Relaxed point defects in NaPrMo2O8 (I-4)

Each is one defect in a periodic cell, named by the atoms that it adds and removes. Nearby atoms may have rearranged, and its site needn't be the most stable one. Unless it was free, the lattice is the bulk crystal's, which may come from another functional.

Pr in place of one O atom (Mo10Na5O39Pr6, charge +3, atomic moments summing to 1.8 μB), loosely relaxed in r2SCAN:
60
Lattice="-7.9648 -2.6549 5.7764 -7.9648 -2.6549 -5.7764 2.6549 -7.9648 5.7764" pbc="T T T"
O -6.721 -4.031 -3.907
Mo -7.874 -5.15 -2.998
Pr -4.973 -2.647 -2.488
O -7.032 -6.356 -2.035
O -8.773 -4.05 -1.962
O -9.97 -6.57 -0.974
O -4.49 -6.569 -0.911
O -11.496 -4.064 -0.936
O -5.963 -4.073 -0.87
O -5.858 -9.233 -0.799
Na -7.973 -7.878 0.036
Mo -10.682 -5.303 0.027
Pr -14.16 -5.117 0.034
Na -7.889 -2.664 -0.028
Mo -5.304 -5.383 0.117
Na -2.689 -2.988 0.242
O -1.757 -0.878 0.835
O -6.621 -6.186 0.978
O -12.054 -6.007 1.006
O -9.443 -4.488 0.965
O -9.35 -9.754 1.104
O -4.078 -4.682 1.238
O -6.583 -3.538 1.797
O -4.006 -7.38 1.889
O -9.4 -7.1 1.912
O -1.133 -3.439 1.923
O -6.401 -8.957 2.043
O -11.891 -8.715 2.024
O -3.92 -1.989 1.981
Mo -5.351 -2.677 2.725
Pr -7.955 -10.638 2.945
Mo -10.551 -7.994 2.924
Pr -7.946 -5.353 2.852
Mo -5.218 -8.055 2.989
Pr -2.512 -5.386 2.975
O -9.947 -3.931 3.53
O -9.716 -9.255 3.846
O -6.028 -6.696 3.821
O -0.636 -6.745 3.814
O -4.3 -9.295 3.903
O -11.252 -6.771 4.004
O -4.877 -3.774 4.052
O -7.638 -3.849 4.739
O -7.051 -9.167 4.807
O -8.638 -6.776 4.827
O -3.331 -6.761 4.775
O -1.659 -9.226 5.034
Mo 1.362 -8.223 5.047
Na -10.483 -10.026 5.805
Mo -7.779 -7.927 5.824
Na -5.075 -5.613 5.763
Mo -2.553 -7.951 5.861
O -6.562 -7.048 6.763
O -8.969 -8.79 6.932
O -3.764 -8.74 6.878
O -9.537 -11.428 7.588
O -6.514 -9.744 7.619
Mo -8.063 -10.48 8.163
Pr -5.304 -7.921 8.7
O -3.458 -9.339 9.487

Pr in place of one O atom (Mo10Na5O39Pr6, charge -1, atomic moments summing to 1.8 μB), loosely relaxed in r2SCAN:
60
Lattice="-7.9648 -2.6549 5.7764 -7.9648 -2.6549 -5.7764 2.6549 -7.9648 5.7764" pbc="T T T"
Mo -7.94 -5.163 -3.03
Pr -5.156 -2.727 -2.715
O -7.073 -6.392 -2.107
O -8.703 -4.097 -1.84
O -6.266 -9.056 -0.906
O -9.747 -6.781 -0.928
O -4.569 -6.482 -0.946
O -11.254 -4.302 -0.871
O -6.1 -3.993 -0.916
Pr -13.398 -5.291 -0.35
Na -8.015 -7.935 0.044
Mo -5.386 -5.281 0.062
Na -8.016 -2.676 0.053
Na -2.53 -2.596 0.101
Mo -10.284 -5.508 0.213
Mo -5.794 -10.308 0.275
O -6.643 -6.104 0.993
O -4.197 -4.458 1.112
O -11.75 -6.213 1.212
O -9.309 -4.351 1.193
O -1.244 -0.963 1.374
O -6.667 -9.001 1.812
O -3.999 -7.146 1.847
O -14.543 -6.963 1.877
O -9.35 -6.969 1.879
O -1.216 -3.518 1.943
O -6.78 -3.432 1.907
O -3.829 -1.893 1.929
O -11.891 -8.797 1.992
Mo -5.292 -2.695 2.597
Mo -5.289 -8.101 2.65
Mo -10.612 -7.875 2.811
Pr -2.703 -5.249 2.943
Pr -7.912 -5.141 3.035
Pr -8.032 -10.78 3.056
O -11.283 -11.78 3.633
O -4.471 -9.31 3.631
O -6.136 -6.872 3.622
O -0.905 -6.824 3.737
O -9.741 -9.084 3.768
O -4.69 -4.164 3.764
O -10.03 -3.958 3.751
O -11.346 -6.733 3.954
O -3.394 -6.771 4.807
O -8.624 -6.67 4.845
O -7.208 -9.26 4.858
O -1.862 -9.279 4.873
O -7.53 -3.593 4.898
Na -10.649 -10.061 5.716
Na -5.187 -5.784 5.744
Mo -7.92 -7.96 5.826
Mo -2.602 -7.986 5.823
O -3.875 -8.776 6.766
O -9.227 -8.694 6.796
O -6.611 -7.203 6.757
O -1.388 -7.188 6.834
O -9.436 -11.457 7.585
O -6.756 -9.747 7.722
Mo -8.071 -10.675 8.495
Pr -5.291 -8.016 8.728

Pr in place of one O atom (Mo10Na5O39Pr6, charge -3), loosely relaxed in r2SCAN:
60
Lattice="-7.9648 -2.6549 5.7764 -7.9648 -2.6549 -5.7764 2.6549 -7.9648 5.7764" pbc="T T T"
O -9.099 -3.619 -4.338
Mo -7.938 -5.152 -3.033
Pr -5.167 -2.711 -2.722
O -7.064 -6.421 -2.14
O -8.724 -4.131 -1.797
O -4.513 -6.472 -0.966
O -6.18 -9.001 -0.856
O -9.77 -6.768 -0.918
O -6.092 -4.015 -0.935
O -11.281 -4.27 -0.841
Pr -13.456 -5.321 -0.39
Na -8.01 -2.671 0.04
Na -8.03 -7.957 0.063
Mo -5.376 -5.299 0.052
Na -2.438 -2.512 0.106
Mo -10.306 -5.481 0.206
Mo -5.724 -10.168 0.411
O -6.69 -6.09 0.917
O -4.236 -4.394 1.127
O -11.756 -6.181 1.188
O -9.328 -4.342 1.195
O -4.015 -7.076 1.808
O -6.791 -9.009 1.862
O -14.494 -7.001 1.903
O -9.379 -6.95 1.896
O -6.787 -3.431 1.885
O -3.786 -1.899 1.928
O -11.898 -8.808 2
O -1.22 -3.542 1.96
Mo -5.253 -2.758 2.538
Mo -5.262 -8.154 2.581
Mo -10.616 -7.886 2.847
Pr -2.707 -5.266 2.919
Pr -8.014 -10.773 3.041
Pr -7.904 -5.136 3.063
O -6.237 -6.908 3.503
O -4.459 -9.343 3.628
O -9.711 -9.131 3.771
O -0.905 -6.779 3.759
O -4.713 -4.226 3.753
O -10.023 -3.99 3.768
O -11.363 -6.699 3.944
O -8.655 -6.685 4.849
O -3.422 -6.734 4.783
O -7.198 -9.3 4.888
O -1.86 -9.243 4.854
O -7.57 -3.587 4.935
Na -10.626 -10.119 5.721
Na -5.2 -5.774 5.737
Mo -7.92 -7.977 5.813
Mo -2.628 -7.96 5.799
O -3.92 -8.774 6.701
O -6.606 -7.216 6.728
O -9.211 -8.723 6.798
O -1.413 -7.195 6.833
O -9.451 -11.443 7.643
O -6.711 -9.743 7.804
Mo -8.064 -10.674 8.54
Pr -5.259 -8.021 8.725
O -3.291 -9.168 9.356

Pr in place of one O atom (Mo10Na5O39Pr6, charge +2, atomic moments summing to 0.9 μB), loosely relaxed in r2SCAN:
60
Lattice="-7.9648 -2.6549 5.7764 -7.9648 -2.6549 -5.7764 2.6549 -7.9648 5.7764" pbc="T T T"
O -6.659 -4.102 -3.921
Mo -7.897 -5.164 -3.054
Pr -5.086 -2.681 -2.551
O -7.029 -6.331 -2.081
O -8.748 -4.066 -1.971
O -6.185 -9.108 -0.876
O -9.827 -6.61 -0.907
O -4.519 -6.505 -0.926
O -11.436 -4.187 -0.88
O -6.043 -4.038 -0.884
Pr -13.861 -5.361 -0.14
Na -7.993 -7.895 0.046
Na -7.926 -2.65 0.005
Mo -10.547 -5.359 0.103
Mo -5.354 -5.333 0.099
Na -2.698 -2.879 0.231
O -6.621 -6.192 0.978
O -9.357 -4.466 1.04
O -9.289 -9.782 1.068
O -11.883 -6.101 1.088
O -1.452 -0.894 1.055
O -4.14 -4.556 1.178
O -6.693 -3.57 1.808
O -4.022 -7.304 1.888
O -9.387 -7.109 1.925
O -1.191 -3.496 1.938
O -6.487 -8.883 2.019
O -11.874 -8.733 2.014
O -3.884 -1.847 1.975
Mo -5.339 -2.689 2.586
Mo -10.569 -7.969 2.931
Mo -5.251 -8.039 2.939
Pr -7.912 -5.361 2.874
Pr -7.959 -10.659 2.978
Pr -2.684 -5.258 2.986
O -0.783 -6.678 3.745
O -9.89 -3.613 3.67
O -4.367 -9.306 3.838
O -9.759 -9.243 3.847
O -6.028 -6.709 3.831
O -4.713 -3.912 3.914
O -11.283 -6.718 3.981
O -7.513 -3.976 4.69
O -7.101 -9.177 4.829
O -3.311 -6.793 4.801
O -8.664 -6.817 4.858
O -1.691 -9.265 4.967
Mo 1.635 -8.177 5.263
Na -5.085 -5.765 5.747
Na -10.59 -10.077 5.782
Mo -7.84 -7.971 5.884
Mo -2.517 -7.984 5.862
O -6.623 -7.037 6.786
O -9.108 -8.818 6.917
O -3.769 -8.762 6.852
O -6.673 -9.609 7.546
O -9.434 -11.472 7.596
Mo -8.117 -10.426 8.27
Pr -5.278 -7.936 8.693
O -3.485 -9.349 9.503

Pr in place of one O atom (Mo10Na5O39Pr6, charge +4, atomic moments summing to 0.9 μB), loosely relaxed in r2SCAN:
60
Lattice="-7.9648 -2.6549 5.7764 -7.9648 -2.6549 -5.7764 2.6549 -7.9648 5.7764" pbc="T T T"
O -6.699 -4.002 -3.939
Mo -7.868 -5.136 -3.043
Pr -5.014 -2.668 -2.442
O -7.024 -6.326 -2.072
O -8.763 -4.047 -1.993
O -9.872 -6.599 -0.957
O -4.539 -6.588 -0.929
O -11.456 -4.147 -0.908
O -5.996 -4.069 -0.852
O -6.029 -9.264 -0.774
Na -7.9 -2.659 -0.016
Na -7.992 -7.912 0.075
Mo -5.328 -5.396 0.107
Mo -10.575 -5.345 0.06
Pr -13.898 -5.094 0.077
Na -2.726 -2.999 0.253
O -1.706 -0.863 0.808
O -6.632 -6.207 0.982
O -11.944 -6.065 1.039
O -9.376 -4.477 1
O -9.318 -9.768 1.097
O -4.092 -4.705 1.214
O -6.605 -3.533 1.818
O -3.996 -7.408 1.897
O -9.391 -7.086 1.908
O -1.141 -3.436 1.899
O -11.88 -8.737 2.011
O -3.944 -1.965 1.977
O -6.412 -8.961 2.056
Mo -5.384 -2.634 2.72
Pr -7.896 -5.402 2.837
Mo -10.554 -7.988 2.908
Pr -7.953 -10.634 2.962
Mo -5.217 -8.068 2.994
Pr -2.558 -5.353 2.981
O -10.003 -3.799 3.573
O -0.673 -6.753 3.745
O -9.721 -9.241 3.839
O -6.007 -6.682 3.812
O -4.315 -9.295 3.935
O -11.264 -6.779 4
O -4.869 -3.756 4.022
O -7.071 -9.136 4.806
O -3.312 -6.772 4.804
O -8.638 -6.748 4.824
O -7.589 -3.822 4.782
O -1.667 -9.234 5.041
Mo 1.455 -8.297 5.014
Na -10.565 -9.949 5.784
Mo -7.803 -7.91 5.829
Na -5.069 -5.648 5.758
Mo -2.549 -7.963 5.889
O -6.587 -7.028 6.763
O -9.023 -8.793 6.914
O -3.742 -8.77 6.935
O -9.548 -11.475 7.512
O -6.582 -9.702 7.579
Mo -8.152 -10.428 8.088
Pr -5.323 -7.91 8.677
O -3.496 -9.339 9.553

Pr in place of one O atom (Mo10Na5O39Pr6, charge -2, atomic moments summing to 0.9 μB), loosely relaxed in r2SCAN:
60
Lattice="-7.9648 -2.6549 5.7764 -7.9648 -2.6549 -5.7764 2.6549 -7.9648 5.7764" pbc="T T T"
O -9.108 -3.617 -4.336
Mo -7.947 -5.141 -3.045
Pr -5.16 -2.707 -2.737
O -7.069 -6.397 -2.156
O -8.712 -4.142 -1.793
O -4.54 -6.465 -0.967
O -6.198 -8.997 -0.856
O -9.768 -6.798 -0.918
O -11.276 -4.303 -0.867
O -6.085 -3.983 -0.937
Pr -13.469 -5.315 -0.37
Mo -5.375 -5.272 0.041
Na -8.016 -2.682 0.041
Na -8.03 -7.957 0.091
Na -2.458 -2.538 0.106
Mo -10.29 -5.493 0.202
Mo -5.735 -10.158 0.415
O -6.671 -6.067 0.917
O -4.217 -4.426 1.12
O -11.762 -6.191 1.189
O -9.319 -4.352 1.207
O -3.986 -7.118 1.836
O -6.786 -9.011 1.879
O -14.505 -6.979 1.89
O -9.367 -6.972 1.886
O -1.214 -3.529 1.939
O -6.783 -3.414 1.887
O -3.805 -1.895 1.916
O -11.888 -8.796 1.978
Mo -5.254 -8.166 2.605
Mo -5.27 -2.723 2.566
Mo -10.615 -7.877 2.82
Pr -2.713 -5.261 2.931
Pr -8.018 -10.786 3.045
Pr -7.884 -5.119 3.073
O -6.21 -6.899 3.503
O -4.471 -9.363 3.65
O -4.721 -4.209 3.744
O -9.746 -9.088 3.778
O -0.89 -6.819 3.758
O -10.045 -3.976 3.761
O -11.352 -6.72 3.947
O -3.404 -6.77 4.791
O -7.226 -9.293 4.882
O -1.862 -9.277 4.871
O -8.632 -6.675 4.851
O -7.584 -3.569 4.926
Na -10.649 -10.098 5.737
Na -5.197 -5.794 5.709
Mo -7.922 -7.97 5.822
Mo -2.618 -7.987 5.811
O -3.899 -8.772 6.743
O -6.592 -7.229 6.733
O -9.22 -8.704 6.807
O -1.412 -7.197 6.833
O -9.422 -11.435 7.594
O -6.728 -9.756 7.758
Mo -8.059 -10.675 8.516
Pr -5.272 -8.016 8.734
O -3.294 -9.141 9.376

Pr in place of one Na atom (Mo10Na4O40Pr6, charge +2), loosely relaxed in r2SCAN:
60
Lattice="-7.9648 -2.6549 5.7764 -7.9648 -2.6549 -5.7764 2.6549 -7.9648 5.7764" pbc="T T T"
O -6.686 -4.531 -3.833
Mo -7.969 -5.301 -2.898
Pr -5.27 -2.656 -2.936
O -7.175 -6.553 -1.938
O -8.754 -3.983 -1.935
O -9.859 -6.562 -1.017
O -4.54 -6.545 -0.992
O -11.363 -4.085 -1.004
O -6.097 -3.987 -0.959
Na -7.957 -7.973 0.001
Mo -10.611 -5.329 -0.008
Mo -5.293 -5.3 0.003
Pr -7.965 -2.658 -0.003
Na -2.645 -2.645 -0.015
O -4.056 -9.867 1
O -11.857 -6.085 0.983
O -6.541 -6.053 0.995
O -4.058 -4.551 1.011
O -9.296 -4.523 0.952
O -1.26 -0.754 0.994
O -11.878 -8.786 1.937
O -6.591 -8.748 1.945
O -4.034 -7.19 1.946
O -9.362 -7.147 1.934
O -6.636 -3.445 1.927
O -1.281 -3.428 1.947
O -4.074 -1.864 1.933
Pr -8.007 -10.625 2.842
Mo -10.62 -7.966 2.886
Mo -5.307 -7.978 2.878
Pr -7.963 -5.351 2.925
Pr -2.657 -5.308 2.884
Mo -5.323 -2.66 2.895
O -4.519 -9.292 3.843
O -9.798 -9.224 3.835
O -11.438 -6.706 3.835
O -6.101 -6.726 3.839
O -0.778 -6.695 3.815
O -9.838 -3.934 3.82
O -4.536 -3.937 3.823
O -7.178 -9.294 4.818
O -1.916 -9.205 4.778
O -8.735 -6.733 4.783
O -3.412 -6.717 4.755
O 1.899 -6.704 4.773
O -7.212 -3.911 4.768
Na -10.632 -10.629 5.774
Mo -7.981 -7.978 5.778
Mo -2.665 -7.953 5.766
Na -5.32 -5.306 5.775
O -3.985 -8.749 6.726
O -9.216 -8.727 6.789
O -6.736 -7.223 6.77
O -1.42 -7.198 6.76
O -9.206 -11.419 7.697
O -6.639 -9.827 7.697
Mo -7.955 -10.621 8.657
Pr -5.313 -7.925 8.704
O -3.44 -9.342 9.606
Mo -5.311 -10.619 11.547

Pr in place of one Na atom (Mo10Na4O40Pr6, charge +1, atomic moments summing to 0.9 μB), loosely relaxed in r2SCAN:
60
Lattice="-7.9648 -2.6549 5.7764 -7.9648 -2.6549 -5.7764 2.6549 -7.9648 5.7764" pbc="T T T"
O -6.67 -4.517 -3.818
Mo -7.966 -5.302 -2.896
Pr -5.275 -2.649 -2.932
O -7.16 -6.564 -1.944
O -8.759 -3.97 -1.942
O -9.854 -6.562 -1.013
O -4.529 -6.554 -0.993
O -11.373 -4.083 -1.001
O -6.099 -3.985 -0.953
Na -7.953 -7.976 -0.002
Mo -10.616 -5.33 -0.005
Mo -5.292 -5.307 -0.001
Pr -7.965 -2.657 -0.004
Na -2.644 -2.643 -0.011
O -9.294 -4.521 0.946
O -4.058 -9.859 0.996
O -11.865 -6.095 0.984
O -6.542 -6.065 0.991
O -4.059 -4.546 1.007
O -1.257 -0.764 0.992
O -11.877 -8.794 1.939
O -9.364 -7.139 1.936
O -6.65 -3.45 1.933
O -4.062 -1.85 1.938
O -6.607 -8.764 1.961
O -4.021 -7.183 1.96
O -1.291 -3.438 1.96
Pr -8.002 -10.631 2.846
Mo -10.62 -7.966 2.885
Mo -5.31 -7.977 2.88
Pr -7.957 -5.347 2.922
Pr -2.656 -5.31 2.884
Mo -5.321 -2.657 2.892
O -4.514 -9.306 3.837
O -9.791 -9.222 3.831
O -11.447 -6.708 3.831
O -6.117 -6.715 3.833
O -0.785 -6.682 3.803
O -9.823 -3.951 3.806
O -4.528 -3.947 3.81
O -7.177 -9.295 4.824
O -1.904 -9.203 4.78
O -8.746 -6.724 4.782
O -3.419 -6.717 4.76
O 1.891 -6.708 4.776
O -7.203 -3.909 4.772
Na -10.633 -10.633 5.776
Mo -7.983 -7.972 5.775
Mo -2.66 -7.95 5.769
Na -5.323 -5.302 5.773
O -3.985 -8.753 6.72
O -9.216 -8.732 6.784
O -6.735 -7.212 6.767
O -1.412 -7.187 6.761
O -9.217 -11.433 7.706
O -6.624 -9.823 7.706
Mo -7.955 -10.623 8.658
Pr -5.32 -7.929 8.699
O -3.453 -9.326 9.589
Mo -5.312 -10.619 11.548

Pr in place of one Mo atom (Mo9Na5O40Pr6, charge -3), loosely relaxed in r2SCAN:
60
Lattice="-7.9648 -2.6549 5.7764 -7.9648 -2.6549 -5.7764 2.6549 -7.9648 5.7764" pbc="T T T"
O -6.761 -4.241 -4.018
Mo -8.139 -5.081 -3.163
Pr -5.245 -2.544 -2.878
O -7.15 -6.3 -2.292
O -8.817 -4.077 -1.85
O -4.582 -6.483 -1.064
O -6.037 -3.95 -1.013
O -9.794 -6.591 -0.927
O -11.374 -4.006 -0.849
Na -8.014 -7.951 -0.082
Mo -10.543 -5.307 0.032
Mo -5.314 -5.232 -0.037
Na -7.965 -2.654 -0.002
Na -2.669 -2.704 0.078
O -6.614 -6.064 0.845
O -4.029 -4.485 0.923
O -9.262 -4.583 1.008
O -11.793 -6.038 1.06
O -3.912 -9.399 1.376
O -1.4 -1.222 1.377
O -6.517 -9.033 1.762
O -6.543 -3.507 1.846
O -11.927 -8.687 1.93
O -9.312 -7.242 1.931
O -4.018 -6.961 1.895
O -1.29 -3.661 1.893
O -4.319 -1.842 2.286
Mo -5.137 -8.193 2.614
Pr -8.032 -10.73 2.899
Mo -10.62 -7.965 2.886
Pr -7.854 -5.374 2.873
Pr -2.658 -5.309 2.887
Mo -5.539 -2.829 3.159
O -6.122 -6.971 3.487
O -9.897 -9.271 3.843
O -11.342 -6.657 3.842
O -4.459 -9.197 3.927
O -1.004 -6.673 3.877
O -4.305 -3.946 3.879
O -9.551 -3.861 4.014
O 1.433 -6.564 4.396
O -6.744 -4.054 4.397
O -8.693 -6.791 4.712
O -7.239 -9.323 4.764
O -1.902 -9.269 4.927
O -3.479 -6.684 4.851
Mo -7.963 -8.041 5.739
Na -5.262 -5.326 5.693
Mo -2.732 -7.969 5.811
Na -10.607 -10.573 5.855
O -6.661 -7.212 6.622
O -9.246 -8.791 6.7
O -4.015 -8.692 6.786
O -1.482 -7.236 6.837
O -6.732 -9.769 7.623
O -8.957 -11.433 8.063
Pr -5.42 -7.899 8.651
Mo -7.736 -10.448 8.936
O -3.722 -9.415 9.79
Pr -5.311 -10.619 11.549

Pr in place of one Mo atom (Mo9Na5O40Pr6, charge -2, atomic moments summing to 0.9 μB), loosely relaxed in r2SCAN:
60
Lattice="-7.9648 -2.6549 5.7764 -7.9648 -2.6549 -5.7764 2.6549 -7.9648 5.7764" pbc="T T T"
O -6.771 -4.201 -3.996
Mo -8.13 -5.069 -3.136
Pr -5.225 -2.558 -2.853
O -7.148 -6.297 -2.284
O -8.82 -4.06 -1.843
O -4.579 -6.496 -1.065
O -6.038 -3.965 -1.009
O -9.819 -6.58 -0.944
O -11.398 -4.01 -0.853
Na -8.039 -7.95 -0.052
Mo -10.561 -5.304 0.033
Mo -5.317 -5.251 -0.038
Na -7.966 -2.655 -0.002
Na -2.669 -2.729 0.051
O -6.61 -6.088 0.85
O -4.041 -4.511 0.941
O -9.277 -4.582 1.006
O -11.807 -6.04 1.062
O -3.908 -9.383 1.371
O -1.402 -1.234 1.372
O -6.505 -9.07 1.781
O -6.56 -3.51 1.84
O -11.927 -8.684 1.929
O -9.312 -7.244 1.929
O -4.006 -7.001 1.9
O -1.3 -3.625 1.901
O -4.321 -1.841 2.279
Mo -5.148 -8.205 2.643
Pr -8.05 -10.719 2.922
Mo -10.62 -7.965 2.886
Pr -7.868 -5.393 2.851
Pr -2.656 -5.308 2.886
Mo -5.55 -2.82 3.132
O -6.122 -6.971 3.495
O -9.899 -9.272 3.843
O -11.339 -6.657 3.844
O -4.456 -9.215 3.933
O -0.966 -6.662 3.871
O -4.342 -3.956 3.872
O -9.514 -3.849 3.993
O 1.419 -6.561 4.401
O -6.731 -4.056 4.401
O -8.695 -6.778 4.711
O -7.238 -9.309 4.767
O -3.454 -6.695 4.833
O -1.877 -9.265 4.924
Mo -7.959 -8.024 5.739
Na -5.236 -5.324 5.721
Na -10.605 -10.546 5.823
Mo -2.714 -7.972 5.811
Pr -7.966 -2.656 5.774
O -6.665 -7.188 6.625
O -9.235 -8.766 6.717
O -4.001 -8.693 6.782
O -1.469 -7.234 6.838
O -6.715 -9.766 7.617
O -8.956 -11.434 8.056
Pr -5.408 -7.879 8.626
Mo -7.726 -10.457 8.907
O -3.762 -9.425 9.768

Mo in place of one O atom (Mo11Na5O39Pr5, charge +2), loosely relaxed in r2SCAN:
60
Lattice="-7.9648 -2.6549 5.7764 -7.9648 -2.6549 -5.7764 2.6549 -7.9648 5.7764" pbc="T T T"
O -9.03 -3.552 -4.502
O -6.655 -4.399 -3.798
Mo -7.996 -5.235 -2.94
Pr -5.305 -2.644 -2.789
O -7.183 -6.517 -2.016
O -8.859 -4.128 -1.842
O -9.897 -6.6 -0.896
O -4.555 -6.47 -0.934
O -11.553 -4.229 -0.879
O -6.159 -4.026 -0.941
Mo -13.45 -5.353 -0.686
Na -7.947 -7.969 -0.033
Mo -5.405 -5.269 0.049
Na -2.561 -2.612 0.037
Mo -10.56 -5.374 0.139
Mo -5.314 -10.495 0.21
O -12.208 -6.022 0.834
O -9.288 -9.779 1.023
O -6.642 -6.119 0.991
O -9.321 -4.489 0.989
O -4.275 -4.402 1.172
O -6.4 -8.927 1.755
O -9.634 -6.919 1.828
O -3.975 -7.162 1.923
O -1.271 -3.499 1.945
O -6.765 -3.443 1.895
O -3.878 -1.837 1.923
O -11.956 -8.717 2
Mo -5.266 -2.766 2.568
Mo -5.27 -8.002 2.8
Pr -7.95 -10.661 2.909
Mo -10.682 -7.909 2.909
Pr -7.956 -5.288 2.932
Pr -2.631 -5.312 2.909
O -6.144 -6.793 3.746
O -9.783 -9.15 3.793
O -4.495 -9.243 3.79
O -4.629 -4.074 3.797
O -11.472 -6.677 3.908
O -0.789 -6.706 3.867
O -9.755 -3.914 3.894
O -7.236 -9.267 4.797
O -1.823 -9.198 4.811
O -8.702 -6.71 4.768
O -3.39 -6.726 4.829
O 2.028 -6.642 4.88
O -7.064 -3.826 4.854
Na -5.356 -10.599 5.779
Na -10.611 -10.236 5.783
Mo -7.966 -7.979 5.773
Mo -2.562 -7.942 5.819
Na -5.273 -5.707 5.791
O -6.676 -7.252 6.747
O -9.236 -8.712 6.779
O -3.773 -8.735 6.857
O -9.166 -11.507 7.74
O -6.689 -9.817 7.783
Mo -7.946 -10.643 8.715
Pr -5.323 -7.955 8.689
O -3.365 -9.335 9.528

Mo in place of one O atom (Mo11Na5O39Pr5, charge +4), loosely relaxed in r2SCAN:
60
Lattice="-7.9648 -2.6549 5.7764 -7.9648 -2.6549 -5.7764 2.6549 -7.9648 5.7764" pbc="T T T"
O -6.81 -4.299 -3.807
Mo -8.009 -5.23 -2.875
Pr -5.281 -2.712 -2.649
O -7.166 -6.491 -1.941
O -8.898 -4.055 -1.887
O -4.551 -6.569 -0.981
O -10.033 -6.503 -0.858
O -6.178 -4.073 -0.936
O -11.648 -4.206 -0.761
Mo -13.48 -5.385 -0.643
Na -8.026 -7.847 -0.153
Mo -5.4 -5.362 0.003
Na -2.601 -2.758 0.085
Mo -10.562 -5.302 0.268
O -12.388 -5.976 0.832
O -9.163 -4.475 0.863
O -9.235 -9.704 0.993
O -6.605 -6.227 0.981
O -4.222 -4.605 1.096
O -1.407 -0.907 1.051
O -5.966 -9.204 1.658
O -9.812 -6.711 1.841
O -6.757 -3.386 1.866
O -11.999 -8.636 2.018
O -3.736 -7.381 1.976
O -1.273 -3.475 1.993
O -3.859 -1.879 1.976
O -11.474 -3.853 2.097
Mo -5.39 -2.525 2.593
Mo -5.104 -8.118 2.811
Pr -7.972 -10.649 2.945
Mo -10.717 -7.861 2.924
Pr -7.832 -5.317 2.868
Pr -2.697 -5.263 2.884
O -6.076 -6.88 3.617
O -9.753 -9.105 3.716
O -0.885 -6.705 3.747
O -4.786 -3.978 3.75
O -11.444 -11.905 3.889
O -4.386 -9.263 3.948
O -11.494 -6.729 4.036
O -9.44 -3.721 4.161
O -8.648 -6.676 4.713
O -7.225 -9.259 4.78
O -1.676 -9.137 4.812
O 1.716 -6.575 4.806
O -7.041 -3.817 4.827
O -3.381 -6.735 4.881
Na -5.347 -10.604 5.734
Na -10.585 -10.135 5.657
Mo -7.96 -7.958 5.741
Mo 2.236 -7.991 5.694
Na -5.286 -5.74 5.742
Mo -2.492 -7.924 5.833
O -9.254 -8.654 6.727
O -6.675 -7.244 6.741
O -3.601 -8.768 6.986
O -6.716 -9.854 7.818
Pr -5.365 -7.898 8.672
Mo -7.871 -10.653 8.84

Mo in place of one O atom (Mo11Na5O39Pr5, charge +6), loosely relaxed in r2SCAN:
60
Lattice="-7.9648 -2.6549 5.7764 -7.9648 -2.6549 -5.7764 2.6549 -7.9648 5.7764" pbc="T T T"
O -7.056 -4.025 -3.924
Mo -8.073 -5.174 -2.936
Pr -5.306 -2.677 -2.629
O -7.156 -6.437 -2.079
O -8.99 -4.099 -1.883
O -6.242 -4.128 -1.025
O -4.584 -6.543 -0.879
O -5.959 -9.311 -0.848
O -10.079 -6.541 -0.787
O -11.598 -4.222 -0.658
Mo -13.341 -5.395 -0.649
Na -7.957 -7.905 -0.141
Mo -5.459 -5.312 0.026
Na -2.508 -2.757 -0.025
Mo -0.299 -0.127 0.072
Mo -10.464 -5.309 0.367
O -12.514 -6.009 0.83
O -9.032 -4.503 0.807
O -9.267 -9.677 1.003
O -6.657 -6.199 0.964
O -1.56 -0.866 1.023
O -4.385 -4.404 1.23
O -6.758 -3.397 1.569
O -3.925 -1.842 1.578
O -5.948 -9.266 1.78
O -9.886 -6.631 1.921
O -3.756 -7.371 2.016
O -1.337 -3.441 1.973
O -12.06 -8.61 2.081
O -11.365 -3.976 2.112
Mo -5.346 -2.621 2.228
Mo -5.105 -8.112 2.884
Pr -7.827 -5.317 2.934
Pr -2.621 -5.308 2.893
Pr -8.045 -10.64 2.958
Mo -10.776 -7.843 2.988
O -6.076 -6.842 3.649
O -4.837 -3.83 3.654
O -9.82 -9.105 3.754
O -0.779 -6.696 3.76
O -4.35 -9.202 4.047
O -11.561 -6.741 4.118
O -9.389 -3.738 4.221
O -7.242 -9.255 4.745
O -1.65 -9.051 4.723
O -8.669 -6.688 4.716
O -3.357 -6.712 4.921
O -6.975 -3.86 4.912
Na -5.455 -10.55 5.652
Na -10.592 -10.133 5.722
Mo -7.968 -7.971 5.738
Mo -2.478 -7.926 5.831
Na -5.311 -5.778 5.786
O -9.242 -8.67 6.749
O -6.682 -7.289 6.753
O -3.599 -8.823 7.011
O -6.645 -9.939 7.887
Pr -5.371 -7.925 8.692
Mo -7.831 -10.72 8.889
O -3.219 -9.449 9.524
